Relaxed surfaces of BaIrO5 (P-1)

Miller indices refer to the conventional cell with roughly a = 4.9 Å, b = 6.2 Å, c = 7.0 Å, alpha = 77.5°, beta = 83.6°, gamma = 89.3°. A slab's termination, or an adsorbate's site, needn't be the most stable one. Unless it was free, the lattice is the bulk crystal's, which may come from another functional.

A (1-11) slab (16 Ba, 16 Ir and 80 O atoms), relaxed in r2SCAN+rVV10:
112
Lattice="7.9028 0 0 2.8515 14.9048 0 0 0 27.9069" pbc="T T F"
O 3.326 3.218 7.267
O 4.752 10.67 7.267
O 5.566 1.941 7.984
O 6.991 9.393 7.984
O 0.687 0.612 8.132
O 2.112 8.064 8.132
Ir 4.467 3.255 8.574
Ir 5.893 10.707 8.574
O 5.777 4.466 8.664
O 7.202 11.918 8.664
O 3.282 5.894 8.87
O 4.708 13.347 8.87
O 8.535 5.794 9.031
O 9.961 13.246 9.031
Ba 6.031 7.102 9.181
Ba 7.457 14.554 9.181
O 3.218 4.675 9.45
O 4.644 12.127 9.45
Ir 1.755 7.095 9.569
Ir 3.181 14.548 9.569
Ba 8.038 3.079 9.67
Ba 9.464 10.531 9.67
O 4.018 2.381 10.061
O 5.444 9.833 10.061
O 6.838 0.687 10.205
O 8.263 8.139 10.205
O 1.661 0.971 10.346
O 3.087 8.423 10.346
O 7.166 5.595 11.251
O 2.183 6.365 11.268
O 8.591 13.047 11.251
O 3.609 13.817 11.268
O 4.752 6.787 11.422
O 6.178 14.24 11.422
O 6.303 3.191 12.034
O 7.729 10.643 12.034
O 0.986 3.767 12.149
O 2.411 11.219 12.149
Ir 1.955 0.288 12.198
Ir 3.38 7.74 12.198
Ba 3.681 4.219 12.33
Ba 5.106 11.672 12.33
O 0.423 1.135 12.62
O 1.849 8.587 12.62
Ir 7.345 4.542 12.725
Ir 8.771 11.994 12.725
O 3.039 1.635 12.767
O 4.465 9.087 12.767
Ba 5.634 0.594 12.866
Ba 7.059 8.046 12.866
O 5.959 5.38 13.557
O 7.384 12.832 13.557
O 8.496 5.891 13.673
O 3.489 6.78 13.742
O 9.922 13.343 13.673
O 4.915 14.233 13.742
O 4.818 2.947 14.484
O 7.731 3.706 14.484
O 6.243 10.4 14.484
O 9.157 11.159 14.484
O 2.347 4.239 14.693
O 3.773 11.691 14.693
O 3.931 0.551 15.346
O 5.357 8.004 15.346
O 6.473 1.13 15.403
Ba 1.276 1.552 15.373
Ir 8.815 5.073 15.435
O 7.899 8.583 15.403
Ba 2.702 9.005 15.373
Ir 10.241 12.526 15.435
Ir 4.966 1.929 15.993
Ba 4.603 5.447 15.954
O 7.277 5.827 15.976
Ir 6.391 9.382 15.993
Ba 6.028 12.9 15.954
O 8.703 13.279 15.976
O 1.934 6.438 16.108
O 3.36 13.89 16.108
O 3.465 2.709 16.715
O 4.89 10.161 16.715
O 6.012 3.279 16.892
O 7.438 10.731 16.892
O 1.056 4.066 16.958
O 2.482 11.518 16.958
O 5.26 1.069 17.74
O 6.686 8.521 17.74
O 2.522 0.229 17.81
O 7.729 1.642 17.839
O 3.948 7.681 17.81
O 9.154 9.094 17.839
O 5.253 5.697 18.586
Ba 8.112 6.434 18.564
O 6.679 13.149 18.586
Ba 9.538 13.887 18.564
Ir 6.378 2.461 18.744
Ir 7.804 9.914 18.744
Ba 2.112 2.721 18.996
Ba 3.538 10.174 18.996
O 4.82 3.188 19.124
O 6.245 10.64 19.124
O 7.464 3.799 19.326
O 2.799 5.279 19.27
Ir 3.91 6.698 19.326
O 8.89 11.251 19.326
O 4.224 12.731 19.27
Ir 5.336 14.151 19.326
O 1.005 0.228 19.792
O 2.431 7.681 19.792
O 6.473 1.365 20.144
O 7.899 8.817 20.144
O 4.857 7.23 20.66
O 6.282 14.682 20.66

A (111) slab (8 Ba, 8 Ir and 40 O atoms, net moment 1.3 μB), relaxed in r2SCAN+rVV10:
56
Lattice="7.5966 0 0 3.53 7.0706 0 0 0 29.6224" pbc="T T F"
O 4.754 0.022 7.824
O 9.985 5.044 8.304
O 3.903 2.692 8.548
O 7.28 0.406 8.868
O 4.921 5.019 9.125
Ir 9.277 6.593 9.192
Ir 3.463 4.054 9.645
Ba 2.466 0.474 9.707
Ba 6.811 3.097 9.665
O 7.967 5.561 9.927
O 1.881 3.166 10.073
O 5.234 0.892 10.33
O 2.803 5.583 10.605
O 4.275 3.409 11.135
O 7.798 1.339 11.461
O 5.319 6.177 11.9
O 6.897 3.845 12.175
O 2.649 1.474 12.352
O 7.774 6.255 12.732
Ir 1.096 0.685 12.908
Ba 2.169 4.233 12.948
Ba 5.327 1.664 13.045
Ir 6.408 5.233 13.275
O 10.85 6.72 13.413
O 4.861 4.419 13.746
O 8.278 2.055 14.023
O 5.716 6.801 14.265
O 7.285 4.591 14.728
O 3.236 2.523 14.894
O 4.805 0.312 15.358
O 9.84 5.059 15.599
O 5.66 2.695 15.876
O 7.267 0.394 16.209
Ir 4.112 1.881 16.348
Ba 5.194 5.449 16.578
Ba 8.351 2.881 16.674
Ir 9.425 6.428 16.714
O 2.746 0.859 16.89
O 7.872 5.639 17.27
O 3.624 3.269 17.448
O 5.202 0.936 17.723
O 10.319 5.774 18.161
O 6.246 3.704 18.487
O 7.717 1.531 19.017
O 5.287 6.222 19.292
O 8.64 3.947 19.549
O 2.553 1.553 19.695
Ba 8.055 6.64 19.915
Ir 7.057 3.059 19.977
Ba 3.71 4.016 19.957
Ir 1.243 0.521 20.43
O 5.6 2.095 20.497
O 10.837 6.708 20.755
O 6.618 4.421 21.074
O 8.132 2.069 21.318
O 2.237 0.021 21.798

A (111) slab (8 Ba, 8 Ir and 40 O atoms, net moment 3.9 μB), relaxed in r2SCAN+rVV10:
56
Lattice="7.5966 0 0 3.53 7.0706 0 0 0 29.6224" pbc="T T F"
O 8.366 7.066 7.739
O 10.009 5.023 8.28
O 3.891 2.715 8.526
O 7.307 0.422 8.857
O 4.958 5.008 9.128
Ir 9.287 6.607 9.157
Ir 3.463 4.067 9.618
Ba 2.447 0.458 9.729
Ba 6.846 3.11 9.666
O 7.963 5.577 9.889
O 1.897 3.153 10.101
O 5.223 0.907 10.285
O 2.802 5.605 10.579
O 4.266 3.462 11.13
O 7.789 1.332 11.48
O 5.308 6.172 11.917
O 6.903 3.842 12.186
O 2.646 1.464 12.362
O 7.768 6.254 12.738
Ir 1.093 0.683 12.923
Ba 2.172 4.234 12.928
Ba 5.323 1.664 13.026
Ir 6.408 5.227 13.288
O 10.848 6.721 13.437
O 4.862 4.409 13.755
O 8.285 2.056 14.036
O 5.714 6.793 14.277
O 7.283 4.588 14.741
O 3.238 2.525 14.882
O 4.806 0.32 15.346
O 9.833 5.058 15.587
O 5.659 2.704 15.868
O 7.27 0.392 16.185
Ir 4.112 1.887 16.334
Ba 5.198 5.449 16.597
Ba 8.349 2.879 16.694
Ir 9.428 6.431 16.7
O 2.753 0.86 16.884
O 7.875 5.65 17.26
O 3.618 3.272 17.436
O 5.213 0.942 17.706
O 10.328 5.782 18.142
O 6.255 3.651 18.493
O 7.719 1.509 19.044
O 5.298 6.206 19.337
O 8.624 3.961 19.521
O 2.557 1.536 19.733
Ba 8.073 6.655 19.894
Ir 7.058 3.047 20.004
Ba 3.675 4.004 19.956
Ir 1.234 0.507 20.466
O 5.563 2.106 20.495
O 10.811 6.691 20.766
O 6.63 4.398 21.096
O 8.108 2.09 21.343
O 2.155 0.047 21.883

A (121) slab (20 Ba, 20 Ir and 100 O atoms), relaxed in r2SCAN+rVV10 with the first 56 atoms held:
140
Lattice="7.9028 0 0 4.2001 19.2684 0 0 0 27.909" pbc="T T F"
Ir 5.612 2.556 11.803
Ir 7.712 12.19 11.803
O 2.755 0.652 12.004
O 4.855 10.286 12.004
O 6.08 7.987 12.1
O 8.18 17.621 12.1
Ba 1.363 3.085 12.165
O 7.647 5.666 12.219
Ba 3.463 12.72 12.165
O 9.747 15.3 12.219
O 4.071 3.079 12.543
O 6.171 12.714 12.543
O 5.256 0.768 12.562
O 7.356 10.403 12.562
O 2.307 5.694 12.884
O 9.024 8.005 12.865
O 4.407 15.328 12.884
O 11.124 17.639 12.865
O 6.633 3.107 13.208
O 8.733 12.742 13.208
O 0.297 0.787 13.326
Ba 5.015 5.688 13.262
O 2.397 10.421 13.326
Ba 7.115 15.322 13.262
O 3.622 8.121 13.423
O 5.723 17.756 13.423
Ir 8.668 6.218 13.624
Ir 10.768 15.852 13.624
Ir 2.219 8.883 14.285
Ir 4.319 18.517 14.285
O 7.265 6.979 14.486
O 9.365 16.613 14.486
O 8.49 4.68 14.583
Ba 5.872 9.413 14.647
O 10.59 14.314 14.583
Ba 7.972 19.047 14.647
O 2.154 2.359 14.701
O 4.254 11.993 14.701
O 1.863 7.096 15.044
O 8.58 9.407 15.025
O 3.963 16.73 15.044
O 10.68 19.041 15.025
O 3.531 4.698 15.347
O 5.631 14.332 15.347
O 4.716 2.387 15.366
O 6.816 12.021 15.366
Ba 7.424 2.381 15.744
O 3.24 9.435 15.69
Ba 9.524 12.015 15.744
O 5.34 19.069 15.69
O 4.807 7.114 15.809
O 6.907 16.748 15.809
O 6.032 4.814 15.905
O 8.132 14.449 15.905
Ir 3.175 2.91 16.106
Ir 5.275 12.545 16.106
O 2.702 2.665 7.152
O 4.802 12.298 7.151
O 2.194 5.289 7.639
O 4.295 14.922 7.638
O 3.38 7.678 8.097
O 5.478 17.312 8.098
Ir 1.737 3.568 8.292
O 7.887 3.959 8.299
Ir 3.837 13.201 8.291
O 9.988 13.593 8.298
Ba 5.511 2.773 8.418
O 4.723 5.276 8.397
Ba 7.611 12.408 8.418
O 6.824 14.912 8.396
O 0.378 1.166 8.565
O 2.478 10.8 8.565
Ir 3.269 6.218 9.002
Ir 5.369 15.851 9.002
O 1.264 1.875 9.235
O 3.364 11.509 9.234
O 2.7 4.142 9.727
O 5.248 8.98 9.736
O 4.802 13.775 9.726
O 7.349 18.614 9.736
Ba 6.885 6.399 9.826
Ba 8.984 16.034 9.826
O 1.716 6.53 9.903
O 3.815 16.162 9.903
O 7.817 9.009 10.336
O 9.917 18.644 10.336
O 4.476 1.704 10.38
O 6.576 11.338 10.38
O 4.188 6.563 10.535
O 6.287 16.197 10.535
O 5.797 4.115 10.806
O 7.897 13.749 10.806
O 7.022 1.834 10.91
Ba 2.607 9.037 10.851
O 9.122 11.468 10.909
Ba 4.707 18.671 10.851
Ir 6.26 9.513 11.13
Ir 8.36 19.147 11.13
Ir 4.627 5.588 16.779
Ir 6.727 15.222 16.779
O 1.765 3.633 16.999
O 3.865 13.267 17
O 2.989 1.352 17.103
Ba 8.28 6.064 17.058
O 5.09 10.986 17.103
Ba 10.38 15.698 17.058
O 6.7 8.538 17.374
O 8.799 18.172 17.374
O 4.311 3.762 17.529
O 6.411 13.396 17.529
O 3.07 6.091 17.573
O 5.171 15.725 17.573
O 9.172 8.573 18.006
O 11.271 18.204 18.006
Ba 4.003 8.701 18.083
Ba 6.103 18.336 18.082
O 6.087 1.324 18.182
O 5.639 6.121 18.173
O 8.185 10.96 18.183
O 7.739 15.755 18.173
O 7.523 3.591 18.674
O 9.623 13.226 18.675
Ir 7.618 8.883 18.907
Ir 9.718 18.517 18.907
O 8.409 4.3 19.344
O 10.509 13.935 19.344
O 4.064 0.19 19.512
Ba 3.276 2.693 19.491
O 6.163 9.823 19.513
Ba 5.376 12.327 19.49
O 0.9 1.508 19.61
Ir 7.05 1.899 19.617
O 2.999 11.142 19.611
Ir 9.15 11.533 19.618
O 7.509 7.422 19.811
O 9.607 17.057 19.812
O 6.593 0.178 20.27
O 8.692 9.813 20.271
O 6.085 2.802 20.757
O 8.185 12.436 20.758

A (113) slab (12 Ba, 12 Ir and 60 O atoms), relaxed in r2SCAN+rVV10 with the first 32 atoms held:
84
Lattice="7.5966 0 0 1.9725 11.7758 0 0 0 28.2825" pbc="T T F"
O 7.29 2.731 11.918
O 4.356 6.624 11.932
O 2.688 10.54 12.125
O 5.765 11.271 12.377
O 2.125 3.411 12.57
O 6.787 7.304 12.584
O 6.24 0.092 13.006
Ba 4.826 4.019 13.039
O 1.784 8.242 13.079
Ir 8.918 10.003 13.146
Ir 0.582 3.085 13.468
O 7.716 4.846 13.536
O 1.287 1.221 13.608
Ba 4.674 9.069 13.576
O 2.713 5.784 14.031
O 7.375 9.677 14.044
O 3.735 1.818 14.238
O 6.812 2.548 14.489
O 5.144 6.465 14.683
O 2.21 10.357 14.697
O 1.663 3.145 15.119
Ba 7.846 7.073 15.152
O 4.804 11.295 15.192
Ir 2.369 1.281 15.259
Ir 3.601 6.138 15.581
O 3.139 7.9 15.648
Ba 5.721 0.346 15.688
O 4.307 4.274 15.721
O 5.733 8.838 16.143
O 0.826 0.954 16.157
O 6.755 4.871 16.351
O 2.235 5.601 16.602
O 3.534 3.927 7.147
O 5.088 8.922 7.707
O 1.493 5.118 8.033
Ir 2.722 3.584 8.652
O 8.043 5.289 8.785
O 6.723 0.594 8.919
O 1.177 2.715 8.919
Ba 8.284 9.647 8.919
O 3.677 2.057 9.012
O 2.574 7.761 9.074
Ir 4.183 8.548 9.118
Ba 6.14 3.154 9.315
O 3.325 10.162 9.344
O 4.924 6.797 9.355
O 6.378 11.342 9.82
O 3.376 4.489 10.039
O 7.307 7.531 10.083
O 6.844 0.322 10.256
O 5.061 8.776 10.714
Ba 1.899 0.754 10.829
O 6.409 5.106 11.022
Ir 5.935 6.838 11.039
Ir 5.172 0.048 11.382
O 4.815 1.815 11.411
Ba 1.661 6.071 11.525
O 7.87 9.953 11.48
O 3.226 1.641 16.841
O 8.171 9.656 16.855
Ba 3.215 10.09 17.17
O 4.66 6.176 17.258
O 5.87 2.531 17.378
Ir 5.386 4.321 17.354
Ir 6.535 9.307 17.682
Ba 1.059 3.582 17.764
O 6.084 11.078 17.767
O 7.363 7.368 17.982
O 3.671 3.945 18.386
O 5.044 8.814 18.692
O 9.048 11.72 18.797
O 6.14 4.694 18.988
Ba 4.445 1.364 19.234
O 1.588 5.971 19.277
O 7.498 9.271 19.391
O 1.67 1.417 19.626
Ir 8.278 7.541 19.569
O 2.274 8.36 19.646
Ba 4.283 6.568 19.748
O 3.603 3.849 19.758
Ir 0.299 0.489 20.292
O 6.624 1.511 20.972
O 7.384 7.097 20.972
O 2.8 10.985 21.316

A (211) slab (20 Ba, 20 Ir and 100 O atoms), relaxed in r2SCAN+rVV10 with the first 52 atoms held:
140
Lattice="8.1566 0 0 -2.119 21.1296 0 0 0 26.5177" pbc="T T F"
Ir 3.598 10.208 11.283
Ir 2.538 20.772 11.283
O 3.819 8.436 11.381
O 2.759 19 11.381
O 3.883 4.096 11.52
O 2.823 14.661 11.52
Ba 1.055 7.869 11.882
Ba -0.005 18.434 11.882
O 1.163 3.988 12.038
O -0.066 10.468 11.986
O 0.103 14.553 12.038
O -1.126 21.032 11.986
O 6.547 3.897 12.339
O 5.318 10.376 12.286
O 5.488 14.461 12.339
O 4.259 20.94 12.286
Ba 5.426 6.495 12.442
Ba 4.367 17.06 12.442
O 2.598 10.268 12.804
O 1.539 20.833 12.804
O 2.662 5.928 12.943
O 1.603 16.493 12.943
Ir 2.883 4.156 13.041
Ir 1.824 14.721 13.041
O 2.806 2.345 13.124
O 1.746 12.91 13.124
O -0.112 5.81 13.393
O -1.172 16.375 13.393
Ir -0.19 3.998 13.476
Ir -1.249 14.563 13.476
O 0.031 2.226 13.574
O -1.028 12.791 13.574
O 7.192 8.452 13.713
O 6.133 19.016 13.713
Ba 5.424 1.66 14.075
Ba 4.364 12.225 14.075
O 4.303 4.258 14.179
O 4.473 8.344 14.231
O 3.243 14.823 14.179
O 3.413 18.909 14.231
O 1.531 4.166 14.48
O 1.7 8.252 14.532
O 0.471 14.731 14.48
O 0.641 18.817 14.532
Ba 1.639 0.286 14.635
Ba 0.579 10.851 14.635
O 6.967 4.059 14.998
O 5.908 14.624 14.998
O 5.972 10.284 15.136
O 4.912 20.849 15.136
Ir 6.193 8.512 15.234
Ir 5.133 19.077 15.234
O 1.763 5.709 7.373
O 3.99 7.032 7.444
O 0.703 16.276 7.374
O 2.93 17.597 7.445
O 4.691 1.203 7.591
O 7.229 5.448 7.586
O 3.66 11.781 7.582
O 6.169 16.011 7.588
O 3.498 1.044 7.661
O 2.47 11.604 7.668
O 3.82 3.973 8.208
O 2.759 14.538 8.209
Ir 3.548 5.694 8.511
Ba 6.098 8.092 8.485
Ir 2.487 16.26 8.512
Ba 5.038 18.656 8.485
Ir 0.526 5.459 8.662
Ir -0.534 16.023 8.663
O 0.43 3.795 9.248
O -0.629 14.358 9.247
O -0.547 10.266 9.301
O -1.607 20.831 9.301
O 5.032 5.939 9.648
O 3.972 16.504 9.649
O -0.148 6.725 9.725
O -1.21 17.287 9.728
Ba 5.921 3.357 9.843
O 2.256 5.926 9.785
O 4.946 10.194 9.807
Ba 4.862 13.922 9.843
O 1.196 16.492 9.786
O 3.887 20.759 9.807
O 2.181 10.095 10.151
O 1.121 20.66 10.151
Ba 2.061 1.95 10.527
Ba 1.002 12.514 10.527
O 7.558 1.594 10.798
Ir 6.652 10.342 10.847
O 6.499 12.159 10.798
Ir 5.593 20.907 10.847
O 6.586 8.49 11.006
O 5.527 19.055 11.006
O 4.696 1.474 11.159
O 3.637 12.039 11.159
O 6.154 6.68 15.359
O 5.094 17.245 15.359
O 3.204 10.23 15.512
O 2.145 20.795 15.512
O 3.292 6.561 15.72
Ir 3.138 8.378 15.67
O 2.232 17.125 15.719
Ir 2.079 18.943 15.67
Ba 0.632 6.205 15.991
Ba -0.427 16.77 15.991
O -0.547 8.625 16.366
O -1.607 19.189 16.366
O 0.438 2.228 16.731
Ba 4.929 4.797 16.675
O 4.844 8.526 16.711
O -0.622 12.793 16.732
Ba 3.87 15.363 16.675
O 3.785 19.091 16.711
O 2.844 1.433 16.79
O 1.782 11.994 16.793
O 5.819 2.216 16.869
O 4.759 12.781 16.869
O 2.181 8.453 17.216
O 1.122 19.018 17.216
O 2.263 4.362 17.27
O 1.204 14.925 17.27
Ir 2.168 2.697 17.855
Ir 1.108 13.261 17.856
Ba 4.752 0.064 18.032
Ir 7.304 2.46 18.006
Ba 3.693 10.628 18.033
Ir 6.243 13.026 18.007
O 7.032 4.181 18.308
O 5.971 14.747 18.309
O 7.32 7.116 18.85
O 3.622 2.709 18.93
O 6.13 6.939 18.936
O 2.561 13.272 18.931
O 5.1 17.516 18.926
O 6.293 17.676 18.857
O 6.861 1.122 19.073
O 0.931 2.444 19.144
O 5.8 11.688 19.074
O -0.129 13.011 19.145

A (001) slab (8 Ba, 8 Ir and 40 O atoms), relaxed in r2SCAN+rVV10:
56
Lattice="7.5966 0 0 1.5575 7.426 0 0 0 27.1464" pbc="T T F"
O 2.217 2.082 7.806
O 6.794 5.795 7.806
O 4.921 1.018 8.016
O 1.901 4.731 8.016
O 7.398 2.922 8.071
O 4.378 6.635 8.071
Ba 0.188 0.001 8.255
Ba 4.765 3.714 8.255
Ir 1.36 3.253 8.901
Ir 5.938 6.966 8.9
O 2.719 3.289 10.075
O 5.237 5.47 10.15
O 7.296 7.002 10.075
O 0.66 1.757 10.15
O 3.32 0.496 10.255
O 7.897 4.209 10.255
O 5.803 2.637 10.378
O 2.783 6.35 10.378
Ir 7.234 2.75 11.469
Ir 4.214 6.463 11.469
O 6.786 1.262 12.414
Ba 3.859 2.225 12.356
O 1.176 3.04 12.379
O 3.767 4.975 12.414
Ba 8.436 5.939 12.356
O 5.754 6.753 12.379
O 1.773 0.213 12.558
O 6.35 3.926 12.558
O 2.804 3.5 14.588
O 7.381 7.213 14.588
O 5.388 2.451 14.733
O 2.368 6.164 14.733
O 3.401 0.673 14.767
Ba 0.718 1.487 14.791
O 7.978 4.386 14.767
Ba 5.296 5.201 14.791
Ir 4.94 0.963 15.677
Ir 1.92 4.676 15.677
O 6.371 1.076 16.769
O 3.352 4.789 16.768
O 1.257 3.217 16.891
O 5.834 6.93 16.891
O 3.917 1.956 16.996
O 8.495 5.669 16.996
O 1.858 0.424 17.071
O 6.435 4.137 17.071
Ir 3.216 0.46 18.246
Ir 7.794 4.173 18.246
Ba 4.389 3.712 18.892
Ba 8.966 7.425 18.892
O 4.776 0.791 19.075
O 7.253 2.695 19.13
O 1.757 4.504 19.075
O 4.234 6.408 19.131
O 2.36 1.631 19.34
O 6.937 5.344 19.34

A (13-1) slab (16 Ba, 16 Ir and 80 O atoms, net moment 3 μB), relaxed in r2SCAN+rVV10 with the first 40 atoms held:
112
Lattice="8.8263 0 0 -0.6016 13.1694 0 0 0 28.7404" pbc="T T F"
O 3.466 3.682 12.251
O 7.04 4.974 12.272
Ir 4.028 1.994 12.435
O 5.782 2.48 12.498
O 7.284 0.126 12.615
O 2.137 1.498 12.711
O 0.152 12.078 12.778
O 4.433 0.281 12.874
O 5.333 11.096 12.99
Ir 7.087 11.582 13.054
O 4.075 8.602 13.217
O 7.65 9.894 13.237
Ba 2.585 10.999 13.445
Ba 2.737 5.903 13.669
O 6.498 7.008 13.877
O 1.247 8.3 13.898
Ir 7.061 5.321 14.061
O -0.011 5.806 14.124
O 1.49 3.452 14.241
O 5.17 4.824 14.337
O 3.786 2.235 14.404
O 7.466 3.607 14.5
O 0.141 1.253 14.616
Ir 1.895 1.739 14.68
O 7.107 11.928 14.843
O 2.457 0.051 14.863
Ba 6.219 1.156 15.071
Ba 5.769 9.229 15.295
O 0.704 10.334 15.503
O 4.279 11.626 15.524
Ir 1.267 8.647 15.687
O 3.021 9.132 15.75
O 4.523 6.779 15.867
O 6.818 5.561 16.03
O 8.202 8.151 15.963
O 1.672 6.933 16.126
O 3.173 4.579 16.242
Ir 4.927 5.065 16.306
O 1.915 2.085 16.469
O 5.49 3.377 16.489
O 8.639 1.225 7.572
O 6.693 3.563 7.661
O 5.963 0.904 8.017
O 6.185 7.248 8.036
Ir 7.29 2.069 8.328
O 3.143 3.872 8.457
O 5.778 10.137 8.46
O 1.166 6.366 8.58
Ba 2.296 1.16 8.701
O 0.373 3.326 8.992
Ba 1.8 9.242 8.955
O 0.146 11.445 8.96
Ir 6.142 8.581 9.144
O 2.719 11.843 9.109
O 7.964 8.706 9.343
O 4.211 8.07 9.426
O 2.696 4.443 9.556
Ir 0.682 5.015 9.583
O 7.753 5.445 9.71
O 6.987 2.051 10.095
Ba 5.338 4.409 10.286
O 2.2 12.367 10.344
Ba 4.99 12.537 10.428
O 0.569 0.448 10.647
O 4.042 1.716 10.598
Ir 0.262 11.83 10.718
O 6.023 8.545 10.99
O 3.827 10.012 11.033
O 7.27 11.314 11.045
O 0.955 10.219 11.246
O 0.997 5.156 11.328
O 2.218 7.814 11.32
Ir 3.973 8.25 11.403
O 4.579 6.559 11.606
Ba 8.387 7.726 11.956
Ba 8.547 2.543 12.213
Ba 0.409 4.516 16.527
Ba -0.033 12.502 16.784
O 4.376 0.5 17.134
Ir 4.381 11.978 17.337
O 7.959 1.904 17.412
O 6.136 12.414 17.421
O 7.399 10.009 17.494
O 1.084 8.915 17.695
O 4.527 10.217 17.707
O 2.331 11.683 17.751
Ir 8.092 8.398 18.023
O 4.913 5.343 18.143
O 8.386 6.611 18.094
Ba 3.364 7.692 18.313
O 6.154 7.862 18.397
Ba 3.617 2.65 18.454
O 1.969 5.008 18.646
O 1.202 1.614 19.03
Ir 8.274 2.044 19.158
O 6.26 2.616 19.184
O 4.143 12.158 19.314
O 0.39 11.523 19.398
O 5.635 8.386 19.631
Ir 2.212 11.648 19.597
O 8.583 3.733 19.749
O 8.208 8.783 19.78
Ba 6.555 10.987 19.785
Ba 6.66 5.9 20.039
O 7.789 0.693 20.16
O 5.812 3.187 20.283
O 2.576 10.091 20.281
Ir 1.665 4.99 20.412
O 2.993 6.155 20.723
O 2.169 12.981 20.704
O 2.263 3.496 21.08
O 0.316 5.834 21.168

A (1-20) slab (20 Ba, 20 Ir and 100 O atoms), relaxed in r2SCAN+rVV10 with the first 56 atoms held:
140
Lattice="11.9398 0 0 5.3284 12.677 0 0 0 28.3561" pbc="T T F"
Ir 8.392 4.328 11.889
Ir 11.056 10.667 11.889
O 3.107 3.935 12.219
O 5.772 10.274 12.219
O 12.891 5.552 12.307
O 15.555 11.89 12.307
Ba 5.325 2.317 12.44
Ba 7.989 8.655 12.44
O 7.789 0.672 12.512
O 10.453 7.01 12.512
O 12.631 2.976 12.72
O 15.295 9.314 12.72
O 10.114 4.457 12.895
O 12.779 10.795 12.895
O 8.154 5.967 12.964
O 10.818 12.305 12.964
O 2.973 1.109 13.139
O 5.637 7.448 13.139
O 7.815 3.414 13.347
O 10.479 9.752 13.347
Ba 10.28 1.769 13.418
Ba 12.944 8.107 13.418
O 0.557 0.15 13.64
O 5.378 4.872 13.552
O 3.221 6.489 13.64
O 8.042 11.21 13.552
Ir 9.876 6.096 13.97
Ir 12.541 12.434 13.97
Ir 2.218 0.074 14.386
Ir 4.882 6.413 14.386
O 11.537 6.02 14.716
O 14.201 12.358 14.716
O 6.716 1.298 14.804
O 9.381 7.637 14.804
Ba 13.754 4.401 14.938
Ba 16.418 10.74 14.938
O 4.279 2.756 15.009
O 6.943 9.095 15.009
O 9.121 5.061 15.217
O 11.785 11.399 15.217
O 3.94 0.203 15.392
O 6.604 6.542 15.392
O 1.98 1.713 15.462
O 4.644 8.052 15.462
O 11.403 3.194 15.636
O 14.067 9.533 15.636
O 4.305 5.498 15.844
O 6.969 11.837 15.844
Ba 6.77 3.853 15.916
Ba 9.434 10.192 15.916
O 11.143 0.618 16.049
O 13.807 6.957 16.049
O 8.987 2.235 16.137
O 11.651 8.574 16.137
Ir 3.702 1.842 16.467
Ir 6.366 8.18 16.467
O 7.685 5.973 7.821
O 10.346 12.31 7.822
O 12.518 3.439 8.201
O 15.182 9.777 8.201
O 4.566 2.167 8.407
O 7.231 8.505 8.408
O 10.321 2.018 8.536
O 12.986 8.356 8.536
O 0.803 0.712 8.567
Ba 8.219 3.543 8.614
O 3.467 7.05 8.567
Ba 10.884 9.882 8.614
O 6.934 1.446 9.249
O 4.715 3.158 9.228
O 7.378 9.497 9.229
Ir 5.379 0.556 9.3
Ir 12.019 2.169 9.274
Ir 8.044 6.894 9.301
O 9.597 7.786 9.255
Ir 14.683 8.507 9.274
O 13.997 4.925 10.039
O 16.661 11.263 10.039
Ba 9.054 0.113 10.125
Ba 11.718 6.452 10.125
O 9.013 5.435 10.265
O 11.677 11.774 10.264
O 1.741 2.356 10.355
O 4.405 8.695 10.355
O 11.687 3.839 10.484
O 14.351 10.177 10.484
O 4.194 0.724 10.571
O 6.857 7.062 10.571
O 11.391 1.331 10.781
O 14.055 7.669 10.781
O 8.976 2.829 10.996
O 6.744 4.342 11.026
Ba 4.356 5.987 11.013
O 11.641 9.168 10.997
O 9.408 10.681 11.026
Ba 7.021 12.326 11.013
Ir 13.367 3.978 11.449
Ir 16.032 10.316 11.449
Ir 10.667 2.192 16.907
Ir 13.331 8.531 16.907
Ba 7.737 0.183 17.343
O 5.35 1.828 17.33
Ba 10.402 6.521 17.343
O 8.014 8.166 17.33
O 3.117 3.341 17.36
O 5.782 9.679 17.36
O 12.643 4.839 17.575
O 15.307 11.178 17.575
O 7.901 5.446 17.785
O 10.565 11.784 17.785
O 12.347 2.331 17.872
O 15.011 8.67 17.872
O 10.353 3.814 18.001
O 13.017 10.152 18.001
O 3.081 0.735 18.092
O 5.745 7.073 18.091
Ba 3.04 6.057 18.231
Ba 5.704 12.396 18.231
O 10.037 1.245 18.317
O 12.701 7.584 18.317
O 7.381 3.012 19.127
Ir 12.015 4.001 19.082
O 5.161 4.722 19.101
Ir 6.715 5.614 19.055
O 10.043 9.35 19.128
Ir 14.679 10.34 19.082
O 7.824 11.063 19.107
Ir 9.379 11.953 19.056
Ba 3.875 2.627 19.742
Ba 6.539 8.965 19.742
O 1.773 4.152 19.82
O 11.291 5.458 19.789
O 4.437 10.49 19.82
O 13.956 11.797 19.789
O 7.527 4.003 19.948
O 10.192 10.342 19.949
O 11.516 2.731 20.155
O 14.18 9.07 20.155
O 4.413 0.198 20.535
O 7.074 6.536 20.535
